Relaxed structures from a DFT study of an N vacancy near the interface of Si3N4 on Si(001)

They can include metastable forms and reference structures, such as a clean host or a free molecule. Learned potentials proposed many of the starting structures, and made any amorphous part.

A periodic cell (H36N143Si326, net moment 1 μB), relaxed in HSE06:
505
Lattice="11.5491 11.5491 0 -11.5491 11.5491 0 0.5542 0.4135 28.1478" pbc="T T T"
Si -4.999 8.938 0.033
Si 6.538 8.938 0.011
N -4.694 15.08 0.021
N 6.859 15.07 0.037
N -0.15 5 0.077
N -5.014 10.625 0.119
N 6.532 10.626 0.101
N -0.147 16.54 0.122
H 0.063 5.981 0.209
H 0.091 17.512 0.27
N -7.519 15.508 0.444
N 4.038 15.477 0.481
N 4.146 11.745 0.56
N -7.405 11.781 0.564
Si -1.842 11.986 0.798
Si 9.693 12.003 0.796
Si -1.623 4.531 0.969
Si -1.831 8.454 0.954
Si -1.639 16.094 0.987
Si -1.849 20.025 0.954
Si 2.477 3.47 1.124
Si -9.015 11.528 1.222
Si 2.543 11.503 1.234
Si 2.485 14.994 1.155
Si 5.642 15.343 1.221
Si -5.919 15.355 1.198
Si 2.82 7.719 1.355
Si -5.92 11.41 1.404
Si 5.635 11.402 1.399
Si 2.819 19.267 1.355
Si -6.336 7.828 1.563
Si 5.213 7.83 1.554
Si -1.587 2.358 2.218
Si -1.588 13.903 2.218
Si 2.127 5.657 2.35
Si -1.775 6.371 2.365
Si 2.129 17.201 2.358
Si -1.779 17.939 2.373
Si -5.659 5.801 2.517
Si -1.909 10.187 2.48
Si 9.626 10.204 2.482
Si -5.661 17.352 2.509
Si -9.384 9.645 2.577
Si 2.169 9.633 2.594
Si -5.565 13.467 2.565
Si 5.989 13.454 2.577
Si 2.271 13.337 2.712
Si -9.282 13.363 2.692
Si -5.833 9.681 2.933
Si 5.722 9.676 2.929
Si 0.186 6.05 3.702
Si -3.52 13.704 3.723
Si 8.033 13.704 3.729
Si 0.185 17.603 3.705
Si 0.204 2.148 3.786
Si -3.667 6.045 3.776
Si 0.103 9.878 3.776
Si 0.202 13.692 3.79
Si -3.671 17.598 3.776
Si 0.1 21.433 3.766
Si 3.973 5.768 3.891
Si 3.972 17.316 3.897
Si -3.72 9.845 3.953
Si 7.827 9.849 3.96
Si -7.404 13.48 4.052
Si 4.15 13.471 4.065
Si -7.708 9.737 4.225
Si 3.853 9.734 4.229
Si -3.615 4.074 5.124
Si 0.188 4.106 5.115
Si 0.174 7.92 5.147
Si -3.614 15.623 5.12
Si 0.188 15.654 5.114
Si 0.174 19.477 5.144
Si 0.172 0.225 5.196
Si -3.689 7.884 5.246
Si 7.86 7.885 5.248
Si -3.65 11.815 5.23
Si 0.17 11.77 5.201
Si 7.901 11.817 5.237
Si 3.963 7.698 5.325
Si -7.494 15.474 5.307
Si 4.056 15.471 5.311
Si 3.957 19.25 5.323
Si -7.537 11.674 5.498
Si 4.017 11.667 5.508
Si -1.712 4.057 6.524
Si -1.713 15.603 6.522
Si 2.072 4.031 6.569
Si -5.611 7.839 6.609
Si 2.032 7.843 6.617
Si 5.943 7.841 6.614
Si -1.731 7.855 6.559
Si -1.733 11.724 6.607
Si 9.82 11.732 6.608
Si -5.52 15.578 6.569
Si 2.07 15.579 6.569
Si 6.029 15.578 6.573
Si -1.73 19.411 6.559
Si 2.029 19.4 6.618
Si -5.529 11.733 6.693
Si 2.021 11.748 6.696
Si 6.024 11.735 6.702
Si -9.528 11.756 6.693
Si -1.721 2.154 7.929
Si -1.723 5.946 7.947
Si -1.725 13.695 7.924
Si -1.723 17.498 7.939
Si 2.052 2.156 7.997
Si -5.566 5.932 7.972
Si 2.068 5.932 7.968
Si -9.47 9.773 7.983
Si -5.566 9.756 7.99
Si -1.729 9.762 7.959
Si 2.08 9.762 7.982
Si 5.992 9.758 7.996
Si -5.558 13.694 7.993
Si 2.05 13.701 7.993
Si 5.992 13.696 7.999
Si -5.567 17.48 7.97
Si 2.066 17.484 7.964
Si -1.727 21.322 7.961
Si -3.644 5.947 9.329
Si 0.178 5.931 9.35
Si 4.022 5.956 9.298
Si -7.522 9.782 9.319
Si 4.031 9.769 9.317
Si -7.527 13.706 9.309
Si -3.622 13.695 9.328
Si 4.018 13.703 9.306
Si 7.93 13.709 9.333
Si -3.643 17.5 9.319
Si 0.175 17.484 9.342
Si 4.02 17.509 9.293
Si 0.153 2.156 9.364
Si -3.645 9.731 9.353
Si 0.182 9.737 9.362
Si 7.911 9.755 9.363
Si 0.15 13.694 9.358
Si 0.181 21.304 9.365
Si 0.187 0.185 10.647
Si -7.52 11.741 10.617
Si -3.63 11.724 10.615
Si 0.187 11.716 10.635
Si 4.031 11.729 10.604
Si 7.933 11.754 10.633
Si -3.643 4.07 10.742
Si 4.014 4.074 10.699
Si 4.03 7.843 10.717
Si -3.646 15.616 10.72
Si 0.183 15.611 10.745
Si 4.013 15.623 10.688
Si -3.651 19.374 10.749
Si 4.029 19.4 10.708
Si 0.187 4.066 10.763
Si -3.65 7.813 10.763
Si 0.198 7.812 10.766
Si 0.195 19.372 10.753
Si -5.573 11.763 11.926
Si 5.973 11.779 11.918
Si -1.721 11.657 11.985
Si 2.12 11.739 11.971
Si 9.841 11.711 12.017
Si -9.433 11.773 11.988
Si -5.608 15.636 12.047
Si -1.722 4.082 12.126
Si 2.13 4.086 12.124
Si -5.614 7.828 12.107
Si -1.721 7.773 12.142
Si 2.137 7.82 12.148
Si 5.944 7.832 12.104
Si -1.73 15.623 12.099
Si 2.125 15.63 12.102
Si 5.929 15.638 12.052
Si -1.728 19.347 12.121
Si 2.134 19.388 12.131
Si -5.542 9.864 13.288
Si 6.016 9.88 13.269
Si -1.71 13.604 13.268
Si 9.873 13.649 13.348
Si -5.628 13.67 13.305
Si 5.899 13.675 13.314
Si 2.095 21.414 13.345
Si 2.16 2.123 13.399
Si -1.715 9.745 13.39
Si 2.095 9.843 13.358
Si 9.827 9.776 13.372
Si 2.163 13.646 13.351
Si -1.704 5.913 13.649
Si 2.162 5.927 13.647
Si 5.921 5.916 13.563
Si -1.718 17.475 13.6
Si 2.155 17.485 13.606
Si 5.897 17.465 13.569
Si -3.661 13.565 14.523
Si 7.869 13.583 14.53
Si -7.475 10.016 14.577
Si 4.09 10.023 14.561
Si 0.205 13.567 14.6
Si 0.243 2.115 14.733
Si -3.659 9.727 14.697
Si 7.89 9.753 14.686
Si 0.185 21.358 14.737
Si 0.194 9.75 14.77
Si -7.472 13.731 14.783
Si 4.036 13.734 14.789
Si -3.724 5.847 14.932
Si -3.701 17.402 14.929
Si 0.236 17.483 14.999
Si 0.258 5.901 15.083
Si 4.079 5.918 15.121
Si 4.036 17.476 15.119
Si -3.676 11.72 15.921
Si 7.867 11.74 15.927
Si -7.421 8.221 15.987
Si 4.184 8.223 15.958
Si 0.117 11.72 16.033
Si -7.501 11.824 16.125
Si 4.026 11.822 16.126
Si 11.671 11.754 16.064
Si -3.625 15.285 16.067
Si 0.209 15.337 16.101
Si 7.86 15.293 16.079
Si -3.762 7.857 16.172
Si 7.806 7.882 16.155
Si 0.31 19.55 16.256
Si 0.294 3.842 16.358
Si 0.326 7.944 16.352
Si -7.44 15.333 16.555
Si 3.99 15.351 16.563
H 9.644 9.846 17.113
H -1.907 9.768 17.167
Si -1.78 3.177 17.323
Si -1.845 12.226 17.279
Si 9.692 12.256 17.298
Si -1.707 14.688 17.271
Si -1.78 19.907 17.314
Si -1.794 8.275 17.353
Si 2.44 8.716 17.383
Si -5.491 11.698 17.39
Si 6.041 11.719 17.38
Si -9.508 11.797 17.413
Si 2.008 11.786 17.414
Si 2.369 20.253 17.411
Si -5.636 8.525 17.479
Si 5.953 8.547 17.485
Si -5.299 14.756 17.635
Si 6.137 14.77 17.643
Si 1.826 14.852 17.752
Si 2.112 3.322 17.963
N -5.444 10.13 18.175
N 6.114 10.157 18.169
N 2.122 10.238 18.265
N -9.407 10.266 18.278
N 2.926 7.434 18.459
N -5.226 13.095 18.456
N 6.265 13.112 18.454
N -9.799 13.183 18.511
N 1.645 13.182 18.495
N 2.764 19.012 18.567
H 0.158 5.296 18.667
N -5.914 7.38 18.756
N 5.748 7.442 18.81
N -1.972 3.988 18.897
H -5.184 6.682 18.852
H 6.503 6.771 18.896
H -4.711 10.093 18.892
H 6.845 10.133 18.887
N -1.696 15.515 18.866
N -4.796 15.873 18.92
H 0.032 18.816 18.901
N 6.533 15.885 18.957
N 1.331 16.069 18.951
Si 1.382 7.246 19.239
N 4.191 5.109 19.372
Si 4.259 6.827 19.395
N -0.443 9.891 19.441
Si -1.626 11.163 19.402
Si 9.962 11.212 19.422
N 3.962 16.665 19.444
Si 4.16 18.391 19.426
N -0.393 21.498 19.456
Si -1.749 8.723 19.642
Si 1.35 18.946 19.555
Si -1.693 20.31 19.625
Si -0.497 4.48 19.71
Si -3.254 15.593 19.666
Si 8.067 15.632 19.705
Si 1.222 10.076 19.773
Si -0.198 15.765 19.767
Si 1.266 21.761 19.805
Si 0.81 1.485 20.004
Si 2.613 4.657 20.062
N -2.81 10.099 20.129
Si 0.796 12.882 20.054
N 8.796 10.121 20.151
N -0.869 12.413 20.228
N 10.708 12.54 20.172
Si -5.096 13.245 20.213
Si 6.357 13.243 20.217
H 10.07 13.324 20.246
Si 5.271 15.827 20.204
Si -6.055 15.878 20.171
Si 2.429 16.477 20.28
N 0.504 3.176 20.436
N 1.544 8.567 20.409
H -1.477 13.197 20.432
N 1.73 6.111 20.454
N -3.682 14.163 20.617
N 1.647 20.339 20.57
N 5.014 14.223 20.684
N 7.727 14.195 20.661
N -6.381 14.291 20.697
N 0.526 14.445 20.673
N 1.587 11.464 20.793
N -9.975 11.617 20.815
N 1.718 17.929 20.824
H 6.192 8.743 20.93
H 3.957 10.115 20.917
H -7.548 10.28 20.87
N -2.327 7.79 21.004
N -2.224 19.329 20.978
N -3.259 5.08 21.106
N 4.068 7.122 21.145
H -5.448 8.67 21.068
N -3.115 16.592 21.072
N 4.144 18.722 21.201
N -0.714 5.167 21.297
N -0.575 16.595 21.27
Si 2.437 7.532 21.395
N -5.547 12.129 21.5
N 5.963 12.113 21.5
Si 2.576 19.302 21.54
Si -3.23 9.248 21.605
Si 8.37 9.233 21.599
H 6.487 17.252 21.619
H -5.007 17.405 21.637
N 3.132 4.364 21.738
Si -2.07 6.194 21.716
N -4.949 9.25 21.738
N 6.64 9.238 21.699
N 5.712 16.607 21.682
N -5.724 16.695 21.659
Si -1.925 17.705 21.677
N 3.042 15.938 21.822
Si -0.302 3.575 21.949
N -7.568 10.427 21.878
N 3.986 10.383 21.898
Si -0.291 15.019 22.049
Si -3.223 15.142 21.991
Si 8.274 15.155 21.998
Si -6.635 13.371 22.141
Si 4.283 5.686 22.16
Si -8.897 11.51 22.22
Si 2.643 11.452 22.21
Si 4.849 13.327 22.157
Si 4.245 17.251 22.23
N -1.753 2.819 22.316
Si -5.861 10.6 22.294
Si 5.697 10.571 22.272
N -8.35 13.152 22.328
N 3.137 13.108 22.367
N -1.754 14.312 22.387
H -0.018 8.728 22.457
H 0.055 20.289 22.48
Si 2.527 3.129 22.78
H -0.547 11.575 22.81
H 11.025 11.556 22.79
Si 2.485 14.649 22.838
N -0.31 7.94 23.02
N 2.322 8.023 22.98
N -0.238 19.505 23.05
N 0.827 3.044 23.096
N 2.409 19.633 23.129
N 8.97 9.538 23.231
N -2.608 9.56 23.236
N 0.812 14.589 23.236
N -2.338 6.443 23.441
N -2.264 17.971 23.407
N 8.008 15.343 23.707
N -3.542 15.359 23.697
Si -1.779 8.094 23.83
N 2.067 10.811 23.764
N -9.457 10.86 23.79
N -0.672 11.528 23.819
N 10.885 11.527 23.797
N 8.23 12.494 23.839
N -6.107 13.592 23.809
N 5.425 13.568 23.809
Si 9.136 13.956 23.848
Si -1.73 19.633 23.822
N 4.209 5.938 23.872
Si 1.051 7.403 23.88
N -3.333 12.498 23.87
Si -2.44 13.961 23.906
N 4.194 17.494 23.936
Si 1.106 18.982 23.95
N 1.343 5.767 24.043
N -5.507 10.835 24.006
N 6.056 10.81 23.98
N 1.349 17.341 24.131
H 4.423 7.905 24.172
Si 2.637 9.202 24.188
Si -2.333 11.085 24.189
Si 9.226 11.079 24.172
N 3.059 3.53 24.341
H 4.411 19.478 24.262
Si 2.659 20.82 24.311
Si -4.967 12.438 24.449
Si 6.588 12.421 24.424
N 3.074 15.064 24.375
Si -3.179 5.309 24.495
H 0.603 5.256 24.517
Si -3.156 16.875 24.468
N 4.27 8.814 24.6
H 0.585 16.829 24.558
Si 2.819 5.208 24.711
N -7.259 8.84 24.693
Si 0.466 2.765 24.755
Si 0.798 11.524 24.759
Si 2.814 16.734 24.766
Si 0.791 23.102 24.758
N -4.532 6.264 24.914
Si 0.431 14.278 24.854
N -4.514 17.835 24.872
N -1.236 2.525 25.004
Si 5.478 5.64 24.986
Si -7.101 14.345 25.046
Si 5.465 17.177 25.036
N -1.276 14.06 25.081
Si 4.455 14.325 25.07
N 1.382 8.417 25.246
Si 5.522 9.752 25.241
Si -5.996 9.776 25.287
N 1.395 20.011 25.323
N 1.297 1.504 25.488
N -1.466 8.402 25.543
N 1.294 13.014 25.53
N -1.457 19.954 25.544
N 0.412 4.089 25.847
N 8.798 10.833 25.844
N -6.339 15.694 25.764
N 5.213 15.673 25.799
N -2.755 10.832 25.862
N 0.396 15.611 25.924
N -2.431 4.862 26.011
N -2.432 16.445 26.005
N 0.354 10.694 26.132
N 0.326 22.288 26.136
Si -1.222 3.707 26.212
Si 0.114 9.022 26.224
N 6.566 12.535 26.169
N -4.979 12.561 26.192
Si 0.098 20.611 26.249
N -4.575 8.825 26.286
N 6.969 8.829 26.262
Si 8.805 9.222 26.339
N -7.631 13.277 26.292
N 3.92 13.251 26.309
Si -1.251 15.273 26.255
Si 6.758 7.066 26.422
Si -2.738 9.221 26.358
N 2.801 5.347 26.452
N 5.175 6.524 26.53
Si -4.794 7.056 26.458
N 4.733 10.545 26.495
N -6.8 10.58 26.526
N 2.804 16.865 26.507
N 5.176 18.052 26.588
H 3.987 10.024 26.933
Si 2.306 13.241 26.942
Si -9.251 13.271 26.912
Si 4.426 5.07 27.043
H -7.513 10.04 26.992
Si -3.56 11.93 27.038
Si 7.989 11.928 27.02
Si 5.033 12.146 26.985
Si -6.519 12.186 26.993
Si 1.414 4.569 27.125
Si 4.43 16.591 27.086
Si 1.414 16.094 27.181
H -1.246 3.221 27.594
H -1.334 14.797 27.637
Si -2.965 5.062 27.676
N -3.756 6.566 27.691
Si -2.974 16.634 27.673
N -3.782 18.127 27.679
Si 0.444 11.051 27.81
Si 0.431 22.64 27.815
N 2.063 3.187 27.911
N -2.527 12.858 27.916
N 9.016 12.866 27.897
N 2.068 14.704 27.95
N 8.823 8.993 28.047
N 0.047 9.226 27.998
N -9.529 11.898 27.98
N 2.028 11.862 27.998
N 0.032 20.82 28.012
H -3.167 7.299 28.072
H 2.99 8.319 28.075
N -2.716 8.99 28.063
H -3.8 14.527 28.122
H 7.748 14.515 28.129
H -3.19 18.863 28.053
H 2.994 19.86 28.072
